Relaxed surfaces of Gd3BiO3 (C2/m)

Miller indices refer to the conventional cell with roughly a = 13.3 Å, b = 4.0 Å, c = 11.9 Å, beta = 118.6°. A slab's termination, or an adsorbate's site, needn't be the most stable one. Unless it was free, the lattice is the bulk crystal's, which may come from another functional.

A (100) slab with O added as an adsorbate (Bi8Gd24O25), relaxed in RPBE with the first 38 atoms held:
57
Lattice="7.883 0 0 -3.9398 12.2145 0 0 0 25.9264" pbc="T T F"
O 0 2.266 6.592
O 3.942 2.266 6.592
Bi -1.969 7.441 6.899
Bi 1.972 7.441 6.899
Gd 0.001 4.53 7.301
Gd 3.942 4.53 7.301
Gd 0.001 10.116 7.334
Gd 3.943 10.116 7.334
Gd 1.97 1.546 7.427
Gd 5.911 1.546 7.427
O -1.97 11.315 7.559
O 1.972 11.315 7.559
O 1.972 3.757 8.051
O 5.913 3.757 8.051
O 0.002 5.197 9.494
O 3.944 5.197 9.494
O 0.002 9.846 9.582
O 3.944 9.846 9.582
Gd 0.002 7.433 9.83
Gd 3.944 7.433 9.83
Gd -1.969 10.997 10.164
Gd 1.973 10.997 10.164
Bi 0 1.418 10.271
Bi 3.942 1.418 10.271
Gd 1.973 4.303 10.29
Gd 5.915 4.303 10.29
O -1.968 7.165 11.006
O 1.974 7.165 11.006
O -1.969 10.781 12.42
O 1.972 10.781 12.42
Gd 1.971 1.428 13.137
Gd 5.912 1.428 13.137
Bi 0.002 4.313 13.156
Bi 3.944 4.313 13.156
Gd -1.969 6.949 13.262
Gd 1.973 6.949 13.262
Gd 0.002 10.513 13.596
Gd 3.943 10.513 13.596
O 3.943 8.062 13.757
O 0.002 8.159 13.751
O 0 0.547 13.894
O 3.942 0.526 13.861
O 1.992 2.023 15.335
O 5.892 2.023 15.336
O -1.798 6.662 15.61
O 1.805 6.662 15.611
Gd 0.003 7.852 16.01
Gd 3.943 1.078 16.124
Gd 0.001 1.395 16.106
Gd 3.944 7.499 16.169
Gd 2.18 4.238 16.289
Gd 5.708 4.24 16.289
Bi -2.048 10.489 16.552
Bi 2.053 10.489 16.552
O 0.001 3.531 16.896
O 3.945 5.592 17.038
O 3.942 2.986 17.056

A (100) slab with CO added as an adsorbate (Bi8CGd24O25), relaxed in RPBE with the first 38 atoms held:
58
Lattice="7.883 0 0 -3.9398 12.2145 0 0 0 25.9264" pbc="T T F"
O 0 2.266 6.592
O 3.942 2.266 6.592
Bi -1.969 7.441 6.899
Bi 1.972 7.441 6.899
Gd 0.001 4.53 7.301
Gd 3.942 4.53 7.301
Gd 0.001 10.116 7.334
Gd 3.943 10.116 7.334
Gd 1.97 1.546 7.427
Gd 5.911 1.546 7.427
O -1.97 11.315 7.559
O 1.972 11.315 7.559
O 1.972 3.757 8.051
O 5.913 3.757 8.051
O 0.002 5.197 9.494
O 3.944 5.197 9.494
O 0.002 9.846 9.582
O 3.944 9.846 9.582
Gd 0.002 7.433 9.83
Gd 3.944 7.433 9.83
Gd -1.969 10.997 10.164
Gd 1.973 10.997 10.164
Bi 0 1.418 10.271
Bi 3.942 1.418 10.271
Gd 1.973 4.303 10.29
Gd 5.915 4.303 10.29
O -1.968 7.165 11.006
O 1.974 7.165 11.006
O -1.969 10.781 12.42
O 1.972 10.781 12.42
Gd 1.971 1.428 13.137
Gd 5.912 1.428 13.137
Bi 0.002 4.313 13.156
Bi 3.944 4.313 13.156
Gd -1.969 6.949 13.262
Gd 1.973 6.949 13.262
Gd 0.002 10.513 13.596
Gd 3.943 10.513 13.596
O 0.002 8.107 13.805
O 3.943 8.103 13.844
O 0 0.533 13.937
O 3.942 0.541 13.929
O 1.972 1.976 15.376
O 5.914 1.976 15.376
O -1.98 6.622 15.848
O 1.987 6.623 15.847
Gd 1.976 4.188 16.002
Gd 5.914 4.188 16.002
Gd 0.002 1.211 16.129
Gd 3.943 1.205 16.123
Gd 0.003 7.816 16.136
Gd 3.945 7.823 16.09
Bi -1.968 10.51 16.51
Bi 1.974 10.51 16.509
O 0.002 3.467 16.83
O 3.944 3.466 16.832
C 0.014 8.532 18.669
O 0.022 8.862 19.775

A (100) slab with CO added as an adsorbate (Bi8CGd24O25), relaxed in RPBE with the first 38 atoms held:
58
Lattice="7.883 0 0 -3.9398 12.2145 0 0 0 25.9264" pbc="T T F"
O 0 2.266 6.592
O 3.942 2.266 6.592
Bi -1.969 7.441 6.899
Bi 1.972 7.441 6.899
Gd 0.001 4.53 7.301
Gd 3.942 4.53 7.301
Gd 0.001 10.116 7.334
Gd 3.943 10.116 7.334
Gd 1.97 1.546 7.427
Gd 5.911 1.546 7.427
O -1.97 11.315 7.559
O 1.972 11.315 7.559
O 1.972 3.757 8.051
O 5.913 3.757 8.051
O 0.002 5.197 9.494
O 3.944 5.197 9.494
O 0.002 9.846 9.582
O 3.944 9.846 9.582
Gd 0.002 7.433 9.83
Gd 3.944 7.433 9.83
Gd -1.969 10.997 10.164
Gd 1.973 10.997 10.164
Bi 0 1.418 10.271
Bi 3.942 1.418 10.271
Gd 1.973 4.303 10.29
Gd 5.915 4.303 10.29
O -1.968 7.165 11.006
O 1.974 7.165 11.006
O -1.969 10.781 12.42
O 1.972 10.781 12.42
Gd 1.971 1.428 13.137
Gd 5.912 1.428 13.137
Bi 0.002 4.313 13.156
Bi 3.944 4.313 13.156
Gd -1.969 6.949 13.262
Gd 1.973 6.949 13.262
Gd 0.002 10.513 13.596
Gd 3.943 10.513 13.596
O 0.002 8.096 13.844
O 3.943 8.092 13.84
O 0 0.526 13.921
O 3.942 0.534 13.932
O 1.976 1.977 15.378
O 5.91 1.977 15.378
O -1.971 6.628 15.861
O 1.978 6.628 15.861
Gd 1.978 4.189 15.996
Gd 5.912 4.189 15.996
Gd 3.943 1.208 16.127
Gd 0.003 7.812 16.091
Gd 3.944 7.829 16.088
Gd 0.001 1.218 16.164
Bi -1.953 10.486 16.5
Bi 1.959 10.486 16.501
O 0.002 3.503 16.818
O 3.943 3.47 16.835
C 0 0.221 18.639
O 3.942 12.058 19.727
